Relaxed structures: Pm-3m ZrIr3(110) on F-43m AlP(110)

1 cell of ZrIr3(110) on 1 of AlP(110), with [001] along [1-10]; the film is strained by −2.0% and −2.0% in the plane and +1.3% along its normal. The learned potential PET-MAD placed the film on the substrate, for up to three pairs of terminations. DFT then relaxed up to 6 Å on each side of the interface, with the rest of the substrate held and the rest of the film rigid, and the same atoms of each slab alone.

The interface (10 Al, 15 Ir, 10 P and 5 Zr atoms), relaxed in r2SCAN+rVV10:
40
Lattice="3.8633 0 0 0 5.4636 0 0 0 46.08" pbc="T T F"
P 3.858 1.223 7.1
Al 1.927 2.326 7.708
Al 3.863 0.003 9.123
P 1.93 4.099 9.217
P 0 1.342 11.116
Al 1.933 2.717 11.155
Al 0 0 13.062
P 1.932 4.098 13.062
P 0 1.366 14.994
Al 1.932 2.732 14.994
Al 0 0 16.926
P 1.932 4.098 16.926
P 0 1.366 18.858
Al 1.932 2.732 18.858
Al 3.862 0.013 20.816
P 1.93 4.13 20.752
Al 1.93 2.686 22.583
P 3.861 1.341 22.776
P 1.93 3.745 24.706
Al 3.857 0.958 25.19
Ir 1.925 5.17 26.349
Ir 1.925 2.325 26.375
Ir 3.857 1.025 27.79
Zr 3.857 3.752 27.83
Ir 1.925 2.386 29.214
Ir 1.925 5.124 29.209
Zr 3.857 1.024 30.628
Ir 3.857 3.757 30.613
Ir 1.925 2.395 32.023
Ir 1.925 5.125 32.027
Ir 3.857 1.028 33.437
Zr 3.857 3.759 33.438
Ir 1.925 2.403 34.839
Ir 1.925 5.116 34.837
Zr 3.857 1.028 36.229
Ir 3.857 3.759 36.301
Ir 1.925 2.395 37.709
Ir 1.926 5.12 37.711
Ir 3.857 1.024 38.934
Zr 3.859 3.76 39.027

The strained slab of Pm-3m ZrIr3(110) alone (15 Ir and 5 Zr atoms), relaxed in r2SCAN+rVV10:
20
Lattice="3.8633 0 0 0 5.4636 0 0 0 25.6" pbc="T T F"
Ir 1.921 2.381 6.526
Ir 1.921 5.135 6.526
Ir 3.853 1.026 7.849
Zr 3.853 3.758 7.806
Ir 1.921 2.391 9.226
Ir 1.921 5.125 9.226
Ir 3.852 3.758 10.636
Zr 3.853 1.026 10.657
Ir 1.921 2.393 12.043
Ir 1.921 5.123 12.046
Ir 3.852 1.026 13.457
Zr 3.853 3.757 13.457
Ir 1.921 2.4 14.858
Ir 1.921 5.113 14.856
Zr 3.853 1.026 16.249
Ir 3.853 3.757 16.321
Ir 1.921 2.393 17.728
Ir 1.922 5.118 17.731
Ir 3.853 1.022 18.954
Zr 3.855 3.757 19.046

The interface (10 Al, 15 Ir, 10 P and 5 Zr atoms), relaxed in r2SCAN+rVV10:
40
Lattice="3.8633 0 0 0 5.4636 0 0 0 46.08" pbc="T T F"
P 3.858 1.223 7.095
Al 1.927 2.326 7.702
Al 3.863 0.003 9.117
P 1.93 4.099 9.211
P 0 1.342 11.11
Al 1.933 2.717 11.149
Al 0 0 13.057
P 1.932 4.098 13.057
P 0 1.366 14.988
Al 1.932 2.732 14.988
Al 0 0 16.92
P 1.932 4.098 16.92
P 0 1.366 18.852
Al 1.932 2.732 18.852
Al 3.862 0.011 20.811
P 1.93 4.116 20.752
Al 1.929 2.704 22.621
P 3.861 1.371 22.771
P 1.927 4.144 24.447
Al 3.859 0.131 24.831
Ir 1.927 5.314 26.48
Zr 1.926 2.523 26.568
Ir 3.858 1.173 27.903
Ir 3.858 3.933 27.9
Ir 1.926 2.541 29.296
Zr 1.926 5.281 29.352
Ir 3.858 1.174 30.727
Ir 3.858 3.904 30.735
Zr 1.926 2.533 32.142
Ir 1.926 5.266 32.142
Ir 3.858 1.167 33.556
Ir 3.858 3.901 33.553
Ir 1.928 2.534 34.948
Zr 1.925 5.267 34.953
Ir 3.857 1.174 36.358
Ir 3.859 3.893 36.359
Zr 1.927 2.537 37.781
Ir 1.929 5.268 37.793
Ir 3.861 1.148 39.044
Ir 3.858 3.924 39.042

The strained slab of Pm-3m ZrIr3(110) alone (15 Ir and 5 Zr atoms), relaxed in r2SCAN+rVV10:
20
Lattice="3.8633 0 0 0 5.4636 0 0 0 25.6" pbc="T T F"
Zr 1.923 2.537 6.561
Ir 1.923 5.27 6.639
Ir 3.854 1.158 7.854
Ir 3.854 3.917 7.854
Ir 1.923 2.537 9.257
Zr 1.923 5.269 9.372
Ir 3.854 1.177 10.74
Ir 3.854 3.897 10.741
Zr 1.923 2.537 12.145
Ir 1.923 5.269 12.145
Ir 3.854 1.17 13.559
Ir 3.854 3.904 13.556
Ir 1.924 2.538 14.951
Zr 1.922 5.271 14.956
Ir 3.854 1.178 16.362
Ir 3.856 3.897 16.362
Zr 1.924 2.54 17.784
Ir 1.926 5.271 17.796
Ir 3.858 1.152 19.047
Ir 3.855 3.927 19.045
